Relaxed structures: P63/mmc Nb4AlC3(0001) on C2/m CuAl(11-2)

12 cells of Nb4AlC3(0001) on 2 of CuAl(11-2), with [11-20] along [1-10]; the film is strained by +4.8% and +0.5% in the plane and −2.0% along its normal. The learned potential PET-MAD placed the film on the substrate, for up to three pairs of terminations. DFT then relaxed up to 6 Å on each side of the interface, with the rest of the substrate held and the rest of the film rigid, and the same atoms of each slab alone.

The interface (62 Al, 36 C, 50 Cu and 48 Nb atoms), relaxed in r2SCAN+rVV10:
196
Lattice="6.3022 0 0 0.0201 17.0715 0 0 0 36" pbc="T T F"
Cu 6.159 2.553 6.518
Cu 6.169 11.089 6.518
Cu 1.83 1.187 6.903
Cu 1.84 9.723 6.903
Al 1.92 3.657 7.058
Al 1.931 12.193 7.058
Al 1.248 7.318 7.205
Al 1.259 15.854 7.205
Cu 3.179 5.827 7.347
Al 3.72 8.312 7.262
Cu 3.189 14.363 7.347
Al 3.73 16.847 7.262
Cu 3.994 2.217 7.612
Al 5.208 4.437 7.62
Cu 4.004 10.753 7.612
Al 5.218 12.973 7.62
Al 6.101 0.803 8.17
Cu 5.325 6.84 8.198
Al 6.111 9.339 8.17
Cu 5.336 15.376 8.198
Cu 1.034 5.375 8.683
Cu 1.044 13.911 8.683
Cu 3.105 4.062 9.264
Cu 3.116 12.597 9.264
Al 2.356 1.536 9.352
Al 2.366 10.071 9.352
Al 3.083 6.561 9.68
Al 3.093 15.097 9.68
Cu 4.448 0.136 9.828
Cu 4.458 8.672 9.828
Al 4.907 2.659 9.923
Al 4.917 11.195 9.923
Cu 5.301 5.136 10.14
Cu 5.311 13.671 10.14
Al 0.378 7.273 10.23
Al 0.388 15.809 10.23
Al 1.137 3.747 10.632
Al 1.147 12.282 10.632
Cu 0.333 1.229 10.703
Cu 0.343 9.765 10.703
Cu 2.388 8.36 11.246
Cu 2.398 16.895 11.246
Al 3.638 4.455 11.797
Cu 4.421 6.973 11.77
Al 3.648 12.991 11.797
Cu 4.431 15.508 11.77
Al 4.406 0.922 12.187
Al 4.416 9.458 12.187
Cu 5.765 3.048 12.31
Cu 5.775 11.584 12.31
Al 6.196 5.558 12.473
Al 6.206 14.094 12.473
Cu 0.324 8.068 12.636
Cu 0.334 16.604 12.636
Al 1.673 1.658 12.759
Al 1.683 10.194 12.759
Al 2.431 6.633 13.093
Cu 1.645 4.115 13.159
Cu 1.688 12.686 13.214
Al 2.457 15.204 13.189
Cu 3.669 2.734 13.726
Cu 3.72 11.309 13.713
Cu 5.723 1.32 14.233
Al 4.922 7.398 14.235
Cu 5.762 9.902 14.253
Al 4.972 15.891 14.342
Al 5.669 3.801 14.727
Cu 0.773 5.989 14.773
Al 5.806 12.329 14.792
Cu 0.816 14.497 14.901
Al 1.163 8.434 14.966
Cu 1.475 2.418 15.204
Al 2.937 4.577 15.223
Cu 1.643 10.949 15.222
Al 1.15 17.008 15.216
Al 3.002 13.043 15.379
Al 3.755 9.549 15.533
Al 3.7 1.021 15.592
Cu 2.953 7.016 15.572
Cu 3.007 15.569 15.7
Cu 4.985 5.754 16.038
Cu 5.123 14.169 16.26
Cu 0.678 4.381 16.72
Al 6.311 9.984 16.903
Cu 0.788 12.831 17.086
Cu 2.1 8.774 17.17
Al 2.571 2.962 17.34
Al 0.231 1.841 17.53
Al 0.522 6.924 17.481
Al 0.969 15.225 17.521
Cu 2.174 0.285 17.597
Cu 2.613 5.425 17.64
Al 4.651 16.108 17.627
Al 2.344 11.216 17.687
Cu 3.167 13.963 17.691
Al 4.092 7.293 17.77
Al 4.872 12.135 17.763
Al 4.882 4.176 17.875
Cu 4.255 1.441 17.982
Cu 4.248 9.73 17.962
Nb 0.526 5.374 19.912
Nb 2.132 8.252 19.882
Nb 0.443 11.14 19.895
Nb 5.195 14.011 19.862
Nb 0.424 16.82 19.871
Nb 2.064 2.472 19.964
Nb 3.676 5.389 20.049
Nb 5.28 8.254 19.976
Nb 1.984 13.919 19.965
Nb 3.584 16.787 20.022
Nb 5.231 2.574 20.061
Nb 3.631 11.132 20.078
C 0.539 9.23 21.044
C 5.172 0.642 21.132
C 2 0.653 21.125
C 0.519 3.518 21.108
C 3.634 3.493 21.141
C 2.07 6.386 21.088
C 5.269 6.358 21.094
C 3.659 9.19 21.111
C 2.015 12.069 21.122
C 5.215 12.109 21.119
C 0.452 14.928 21.084
C 3.603 14.878 21.076
Nb 0.479 1.62 22.39
Nb 3.623 1.632 22.407
Nb 2.063 4.459 22.376
Nb 5.229 4.486 22.419
Nb 0.514 7.328 22.358
Nb 3.658 7.344 22.376
Nb 2.044 10.17 22.366
Nb 5.224 10.153 22.384
Nb 0.461 13.007 22.369
Nb 3.625 13.046 22.375
Nb 5.197 15.842 22.373
Nb 2.025 15.855 22.369
C 2.046 2.581 23.713
C 5.198 2.578 23.717
C 0.49 5.44 23.703
C 3.642 5.433 23.713
C 2.073 8.276 23.702
C 5.222 8.276 23.703
C 0.487 11.125 23.697
C 3.642 11.118 23.71
C 2.056 13.963 23.708
C 5.204 13.966 23.705
C 0.477 16.801 23.704
C 3.63 16.796 23.713
Nb 2.049 0.692 25.012
Nb 5.2 0.692 25.012
Nb 0.477 3.537 25.012
Nb 3.628 3.537 25.012
Nb 2.056 6.382 25.012
Nb 5.207 6.382 25.012
Nb 0.484 9.227 25.012
Nb 3.635 9.227 25.012
Nb 2.062 12.072 25.012
Nb 5.213 12.072 25.012
Nb 0.49 14.918 25.012
Nb 3.641 14.918 25.012
C 0.474 1.644 26.298
C 3.625 1.644 26.298
C 2.053 4.489 26.298
C 5.204 4.489 26.298
C 0.48 7.334 26.298
C 3.631 7.334 26.298
C 2.059 10.18 26.298
C 5.21 10.18 26.298
C 0.487 13.025 26.298
C 3.638 13.025 26.298
C 2.066 15.87 26.298
C 5.217 15.87 26.298
Nb 2.05 2.6 27.44
Nb 5.201 2.6 27.44
Nb 0.478 5.445 27.44
Nb 3.629 5.445 27.44
Nb 2.057 8.29 27.44
Nb 5.208 8.29 27.44
Nb 0.484 11.136 27.44
Nb 3.635 11.136 27.44
Nb 2.063 13.981 27.44
Nb 5.214 13.981 27.44
Nb 0.491 16.826 27.44
Nb 3.642 16.826 27.44
Al 2.056 0.715 29.612
Al 5.207 0.715 29.612
Al 0.484 3.56 29.612
Al 3.635 3.56 29.612
Al 2.062 6.405 29.612
Al 5.214 6.405 29.612
Al 0.49 9.25 29.612
Al 3.642 9.25 29.612
Al 2.069 12.096 29.612
Al 5.22 12.096 29.612
Al 0.497 14.941 29.612
Al 3.648 14.941 29.612

The strained slab of P63/mmc Nb4AlC3(0001) alone (12 Al, 36 C and 48 Nb atoms), relaxed in r2SCAN+rVV10:
96
Lattice="6.3022 0 0 0.0201 17.0715 0 0 0 23.04" pbc="T T F"
Nb 2.036 2.514 6.704
Nb 5.187 2.514 6.704
Nb 0.464 5.36 6.704
Nb 3.615 5.36 6.704
Nb 2.043 8.205 6.704
Nb 5.194 8.205 6.704
Nb 0.471 11.05 6.704
Nb 3.622 11.05 6.704
Nb 2.05 13.895 6.704
Nb 5.201 13.895 6.704
Nb 0.477 16.741 6.704
Nb 3.629 16.741 6.704
C 2.034 0.627 7.793
C 5.185 0.627 7.793
C 0.462 3.472 7.793
C 3.613 3.472 7.793
C 2.04 6.317 7.793
C 5.191 6.317 7.793
C 0.468 9.163 7.793
C 3.619 9.163 7.793
C 2.047 12.008 7.793
C 5.198 12.008 7.793
C 0.475 14.853 7.793
C 3.626 14.853 7.793
Nb 0.459 1.582 9.105
Nb 3.61 1.582 9.105
Nb 2.038 4.428 9.105
Nb 5.189 4.428 9.105
Nb 0.466 7.273 9.105
Nb 3.617 7.273 9.105
Nb 2.045 10.118 9.105
Nb 5.196 10.118 9.105
Nb 0.472 12.963 9.105
Nb 3.624 12.963 9.105
Nb 2.051 15.808 9.105
Nb 5.202 15.808 9.105
C 2.035 2.54 10.425
C 5.187 2.54 10.425
C 0.463 5.385 10.425
C 3.614 5.385 10.425
C 2.042 8.231 10.425
C 5.193 8.231 10.425
C 0.47 11.076 10.425
C 3.621 11.076 10.425
C 2.049 13.921 10.425
C 5.2 13.921 10.425
C 0.477 16.766 10.425
C 3.628 16.767 10.425
Nb 2.033 0.655 11.724
Nb 5.184 0.655 11.724
Nb 0.461 3.501 11.724
Nb 3.612 3.501 11.724
Nb 2.04 6.346 11.724
Nb 5.191 6.346 11.724
Nb 0.468 9.191 11.724
Nb 3.619 9.191 11.724
Nb 2.046 12.036 11.724
Nb 5.198 12.036 11.724
Nb 0.474 14.882 11.724
Nb 3.625 14.882 11.724
C 0.458 1.608 13.01
C 3.609 1.608 13.01
C 2.037 4.453 13.01
C 5.188 4.453 13.01
C 0.464 7.298 13.01
C 3.616 7.298 13.01
C 2.043 10.144 13.01
C 5.194 10.144 13.01
C 0.471 12.989 13.01
C 3.622 12.989 13.01
C 2.05 15.834 13.01
C 5.201 15.834 13.01
Nb 2.034 2.564 14.151
Nb 5.185 2.564 14.151
Nb 0.462 5.409 14.151
Nb 3.613 5.409 14.151
Nb 2.041 8.254 14.151
Nb 5.192 8.254 14.151
Nb 0.468 11.099 14.151
Nb 3.62 11.099 14.151
Nb 2.047 13.945 14.151
Nb 5.198 13.945 14.151
Nb 0.475 16.79 14.151
Nb 3.626 16.79 14.151
Al 2.04 0.678 16.323
Al 5.191 0.678 16.323
Al 0.468 3.524 16.323
Al 3.619 3.524 16.323
Al 2.047 6.369 16.323
Al 5.198 6.369 16.323
Al 0.474 9.214 16.323
Al 3.626 9.214 16.323
Al 2.053 12.059 16.323
Al 5.205 12.059 16.323
Al 0.481 14.905 16.323
Al 3.632 14.905 16.323

The interface (62 Al, 36 C, 50 Cu and 48 Nb atoms), relaxed in r2SCAN+rVV10:
196
Lattice="6.3022 0 0 0.0201 17.0715 0 0 0 35.84" pbc="T T F"
Cu 1.863 1.138 6.547
Cu 1.873 9.674 6.547
Al 1.709 3.488 6.926
Al 1.257 7.365 6.883
Al 3.765 8.29 6.879
Al 1.719 12.023 6.926
Al 1.267 15.9 6.883
Al 3.775 16.826 6.879
Cu 3.208 5.741 6.984
Cu 3.218 14.276 6.984
Cu 3.946 2.247 7.258
Al 5.293 4.324 7.334
Cu 3.956 10.783 7.258
Al 5.303 12.86 7.334
Al 6.083 1.038 7.679
Al 6.094 9.574 7.679
Cu 5.335 6.806 7.822
Cu 5.345 15.342 7.822
Cu 1.04 5.389 8.294
Cu 1.051 13.924 8.294
Cu 3.118 4.082 8.929
Cu 3.128 12.618 8.929
Al 2.361 1.5 9.018
Al 2.371 10.036 9.018
Al 3.103 6.582 9.287
Al 3.113 15.117 9.287
Cu 4.489 0.141 9.424
Cu 4.499 8.677 9.424
Al 4.886 2.647 9.587
Al 4.896 11.183 9.587
Cu 5.31 5.143 9.796
Al 0.384 7.286 9.846
Cu 5.32 13.679 9.796
Al 0.394 15.822 9.846
Al 1.127 3.74 10.249
Al 1.137 12.276 10.249
Cu 0.33 1.224 10.333
Cu 0.34 9.76 10.333
Cu 2.393 8.35 10.879
Cu 2.403 16.886 10.879
Al 3.638 4.455 11.43
Cu 4.431 6.975 11.401
Al 3.648 12.991 11.43
Cu 4.442 15.511 11.401
Al 4.406 0.922 11.819
Al 4.416 9.458 11.819
Cu 5.765 3.048 11.942
Cu 5.775 11.584 11.942
Al 6.196 5.558 12.105
Al 6.206 14.094 12.105
Cu 0.324 8.068 12.268
Cu 0.334 16.604 12.268
Al 1.673 1.658 12.392
Al 1.683 10.194 12.392
Cu 1.668 4.144 12.808
Al 2.45 6.661 12.781
Cu 1.678 12.679 12.808
Al 2.461 15.196 12.781
Cu 3.739 2.779 13.364
Cu 3.664 11.326 13.357
Cu 5.747 1.369 13.857
Al 4.92 7.334 13.915
Cu 5.707 9.905 13.858
Al 4.946 15.902 13.917
Al 5.762 3.862 14.399
Cu 0.828 5.947 14.431
Al 5.61 12.431 14.35
Cu 0.725 14.479 14.415
Al 1.001 8.358 14.748
Al 1.139 16.986 14.726
Cu 1.734 2.379 14.782
Cu 1.566 10.955 14.792
Al 3.164 4.592 14.941
Al 2.897 13.096 15.057
Al 3.662 9.578 15.188
Cu 2.966 15.595 15.204
Al 3.743 0.971 15.317
Cu 2.982 7.035 15.341
Cu 5.251 5.946 16.008
Cu 4.976 14.392 16.012
Cu 1.074 4.271 16.238
Al 6.257 1.799 16.345
Al 6.092 10.328 16.36
Cu 0.579 12.718 16.407
Cu 1.974 8.898 16.84
Al 1.034 15.047 16.789
Cu 1.748 0.403 17.207
Al 2.533 2.731 17.361
Al 1.281 6.505 17.351
Al 2.067 11.223 17.428
Cu 5.768 16.548 17.442
Cu 3.247 5.046 17.477
Al 4.717 12.402 17.491
Al 5.477 4.037 17.561
Al 3.888 7.454 17.621
Cu 4.094 10.004 17.61
Cu 2.721 13.605 17.583
Al 3.497 15.931 17.576
Cu 4.402 1.421 17.71
Cu 6.083 8.325 17.694
Nb 6.128 0.596 19.738
Nb 1.296 3.471 19.744
Nb 6.03 6.26 19.726
Nb 1.486 9.071 19.707
Nb 6.236 11.876 19.715
Nb 4.634 14.721 19.682
Nb 1.484 14.824 19.693
Nb 2.954 0.6 19.771
Nb 4.4 3.388 19.808
Nb 3.093 11.919 19.8
Nb 2.909 6.239 19.857
Nb 4.612 9.02 19.873
C 6.22 13.787 20.811
C 2.872 2.446 20.939
C 6.065 2.465 20.884
C 1.311 5.305 20.918
C 4.5 5.285 20.93
C 6.186 8.118 20.932
C 1.481 10.939 20.909
C 4.652 10.962 20.921
C 3.041 13.85 20.872
C 1.416 16.662 20.871
C 4.585 16.668 20.863
C 2.984 8.131 20.953
Nb 1.448 12.872 22.142
Nb 6.16 15.694 22.136
Nb 1.371 1.493 22.179
Nb 4.528 1.487 22.184
Nb 2.927 4.319 22.202
Nb 6.084 4.324 22.178
Nb 1.38 7.176 22.188
Nb 4.555 7.154 22.218
Nb 3.014 10.013 22.195
Nb 6.189 10.025 22.181
Nb 4.617 12.866 22.162
Nb 3.016 15.706 22.152
C 2.96 0.525 23.499
C 6.105 0.517 23.491
C 1.376 3.371 23.512
C 4.528 3.369 23.509
C 2.98 6.218 23.523
C 6.126 6.213 23.518
C 1.433 9.068 23.513
C 4.581 9.074 23.519
C 3.013 11.924 23.5
C 6.163 11.917 23.495
C 1.426 14.757 23.484
C 4.578 14.757 23.491
Nb 2.978 2.42 24.811
Nb 6.129 2.42 24.811
Nb 1.406 5.266 24.811
Nb 4.557 5.266 24.811
Nb 2.985 8.111 24.811
Nb 6.136 8.111 24.811
Nb 1.412 10.956 24.811
Nb 4.564 10.956 24.811
Nb 2.991 13.801 24.811
Nb 6.142 13.801 24.811
Nb 1.419 16.647 24.811
Nb 4.57 16.647 24.811
C 1.402 1.468 26.096
C 4.553 1.468 26.096
C 2.981 4.313 26.096
C 6.132 4.313 26.096
C 1.409 7.159 26.096
C 4.56 7.159 26.096
C 2.988 10.004 26.096
C 6.139 10.004 26.096
C 1.416 12.849 26.096
C 4.567 12.849 26.096
C 2.994 15.694 26.096
C 6.146 15.694 26.096
Nb 2.977 0.512 27.238
Nb 6.128 0.512 27.238
Nb 1.405 3.357 27.238
Nb 4.556 3.357 27.238
Nb 2.984 6.203 27.238
Nb 6.135 6.203 27.238
Nb 1.412 9.048 27.238
Nb 4.563 9.048 27.238
Nb 2.99 11.893 27.238
Nb 6.142 11.893 27.238
Nb 1.418 14.738 27.238
Nb 4.569 14.738 27.238
Al 2.971 2.397 29.41
Al 6.122 2.397 29.41
Al 1.399 5.242 29.41
Al 4.55 5.242 29.41
Al 2.978 8.088 29.41
Al 6.129 8.088 29.41
Al 1.405 10.933 29.41
Al 4.557 10.933 29.41
Al 2.984 13.778 29.41
Al 6.136 13.778 29.41
Al 1.412 16.624 29.41
Al 4.563 16.624 29.41

The interface (62 Al, 36 C, 50 Cu and 48 Nb atoms), relaxed in r2SCAN+rVV10:
196
Lattice="6.3022 0 0 0.0201 17.0715 0 0 0 35.84" pbc="T T F"
Al 3.729 8.333 6.527
Al 3.739 16.868 6.527
Cu 3.199 5.82 6.641
Cu 3.209 14.355 6.641
Al 1.278 7.46 6.727
Al 1.288 15.995 6.727
Al 1.531 3.224 6.935
Al 1.541 11.76 6.935
Cu 3.858 2.219 7.034
Al 5.266 4.297 7.025
Cu 3.868 10.755 7.034
Al 5.276 12.833 7.025
Al 6.042 1.057 7.335
Al 6.052 9.593 7.335
Cu 5.325 6.798 7.5
Cu 5.335 15.334 7.5
Cu 1.033 5.372 7.992
Cu 1.044 13.908 7.992
Al 2.221 1.096 8.466
Al 2.231 9.632 8.466
Cu 3.146 4.152 8.575
Cu 3.156 12.688 8.575
Al 3.09 6.616 8.966
Al 3.1 15.152 8.966
Cu 4.483 0.145 9.109
Cu 4.493 8.681 9.109
Al 4.819 2.637 9.312
Al 4.829 11.173 9.312
Cu 5.314 5.143 9.497
Al 0.372 7.294 9.533
Cu 5.324 13.678 9.497
Al 0.383 15.83 9.533
Al 1.15 3.696 9.919
Al 1.16 12.231 9.919
Cu 0.32 1.233 10.018
Cu 0.33 9.769 10.018
Cu 2.389 8.354 10.598
Cu 2.399 16.89 10.598
Al 3.626 4.461 11.13
Cu 4.426 6.976 11.087
Al 3.636 12.997 11.13
Cu 4.436 15.512 11.087
Al 4.406 0.922 11.504
Al 4.416 9.458 11.504
Cu 5.765 3.048 11.628
Cu 5.775 11.584 11.628
Al 6.196 5.558 11.791
Al 6.206 14.094 11.791
Cu 0.324 8.068 11.953
Cu 0.334 16.604 11.953
Al 1.673 1.658 12.077
Al 1.683 10.194 12.077
Cu 1.668 4.144 12.493
Al 2.45 6.661 12.466
Cu 1.678 12.679 12.493
Al 2.461 15.196 12.466
Cu 3.638 2.799 13.038
Cu 3.763 11.325 13.014
Cu 5.668 1.346 13.507
Cu 5.893 9.891 13.503
Al 4.901 15.89 13.632
Al 4.953 7.346 13.662
Al 5.589 3.89 13.976
Al 5.793 12.317 14.075
Cu 0.827 14.471 14.126
Cu 0.754 5.953 14.197
Al 1.108 16.907 14.218
Cu 1.52 2.422 14.454
Cu 1.826 10.917 14.482
Al 1.114 8.395 14.584
Al 3.085 13.117 14.647
Al 3.63 1.064 14.818
Al 2.845 4.56 14.8
Al 4.037 9.755 14.941
Cu 3.013 7.088 15.091
Cu 2.991 15.616 15.221
Cu 5.08 14.233 15.477
Cu 4.911 5.663 15.622
Al 5.908 1.764 15.942
Cu 0.55 4.095 16.006
Cu 1.035 12.773 16.004
Cu 1.794 0.621 16.235
Al 0.182 10.45 16.154
Cu 2.45 9.234 16.513
Al 0.758 15.173 16.597
Al 4.525 7.78 17.055
Cu 2.974 13.837 17.254
Cu 3.918 1.29 17.366
Al 4.67 3.755 17.379
Cu 2.542 4.894 17.413
Al 2.683 11.446 17.355
Al 1.729 2.595 17.523
Al 0.182 5.899 17.514
Cu 0.447 8.43 17.481
Al 5.443 12.8 17.466
Al 4.57 15.731 17.473
Cu 4.667 10.159 17.598
Cu 2.404 7.183 17.683
Cu 6.298 0.239 17.776
Cu 2.348 16.249 17.918
Nb 6.217 3.518 19.748
Nb 4.562 6.288 19.69
Nb 2.954 9.198 19.653
Nb 1.37 12.105 19.731
Nb 6.207 14.921 19.727
Nb 4.616 0.6 19.81
Nb 1.505 0.715 19.837
Nb 3.075 3.47 19.764
Nb 1.435 6.339 19.843
Nb 6.068 9.203 19.786
Nb 4.494 12.022 19.779
Nb 3.088 14.856 19.854
C 4.535 8.214 20.85
C 4.647 2.53 20.905
C 3.026 5.361 20.905
C 6.146 5.374 20.929
C 1.391 8.252 20.885
C 2.927 11.062 20.894
C 6.128 11.093 20.871
C 1.447 13.931 20.895
C 4.64 13.922 20.93
C 6.225 16.776 20.941
C 1.475 2.565 20.962
C 3.074 16.749 20.965
Nb 3.041 1.585 22.215
Nb 6.185 1.594 22.204
Nb 1.45 4.416 22.191
Nb 4.597 4.428 22.18
Nb 3.004 7.292 22.163
Nb 6.135 7.271 22.184
Nb 1.412 10.117 22.157
Nb 4.554 10.109 22.171
Nb 2.998 12.948 22.202
Nb 6.16 12.959 22.176
Nb 1.467 15.803 22.192
Nb 4.639 15.796 22.223
C 1.45 0.632 23.524
C 4.6 0.631 23.527
C 3.016 3.48 23.521
C 6.167 3.479 23.518
C 1.427 6.332 23.514
C 4.577 6.322 23.506
C 2.997 9.164 23.497
C 6.143 9.165 23.505
C 1.443 12.002 23.515
C 4.589 12.001 23.509
C 3.037 14.847 23.524
C 6.189 14.846 23.523
Nb 1.434 2.518 24.821
Nb 4.585 2.518 24.821
Nb 3.013 5.364 24.821
Nb 6.164 5.364 24.821
Nb 1.441 8.209 24.821
Nb 4.592 8.209 24.821
Nb 3.019 11.054 24.821
Nb 6.171 11.054 24.821
Nb 1.447 13.899 24.821
Nb 4.598 13.899 24.821
Nb 3.026 16.744 24.821
Nb 6.177 16.744 24.821
C 3.009 1.566 26.107
C 6.16 1.566 26.107
C 1.437 4.411 26.107
C 4.588 4.411 26.107
C 3.016 7.256 26.107
C 6.167 7.256 26.107
C 1.444 10.102 26.107
C 4.595 10.102 26.107
C 3.023 12.947 26.107
C 6.174 12.947 26.107
C 1.45 15.792 26.107
C 4.602 15.792 26.107
Nb 1.433 0.61 27.248
Nb 4.584 0.61 27.248
Nb 3.012 3.455 27.248
Nb 6.163 3.455 27.248
Nb 1.44 6.301 27.248
Nb 4.591 6.301 27.248
Nb 3.019 9.146 27.248
Nb 6.17 9.146 27.248
Nb 1.446 11.991 27.248
Nb 4.598 11.991 27.248
Nb 3.025 14.836 27.248
Nb 6.177 14.836 27.248
Al 1.427 2.495 29.421
Al 4.578 2.495 29.421
Al 3.006 5.34 29.421
Al 6.157 5.34 29.421
Al 1.434 8.186 29.421
Al 4.585 8.186 29.421
Al 3.013 11.031 29.421
Al 6.164 11.031 29.421
Al 1.44 13.876 29.421
Al 4.591 13.876 29.421
Al 3.019 16.721 29.421
Al 6.17 16.721 29.421
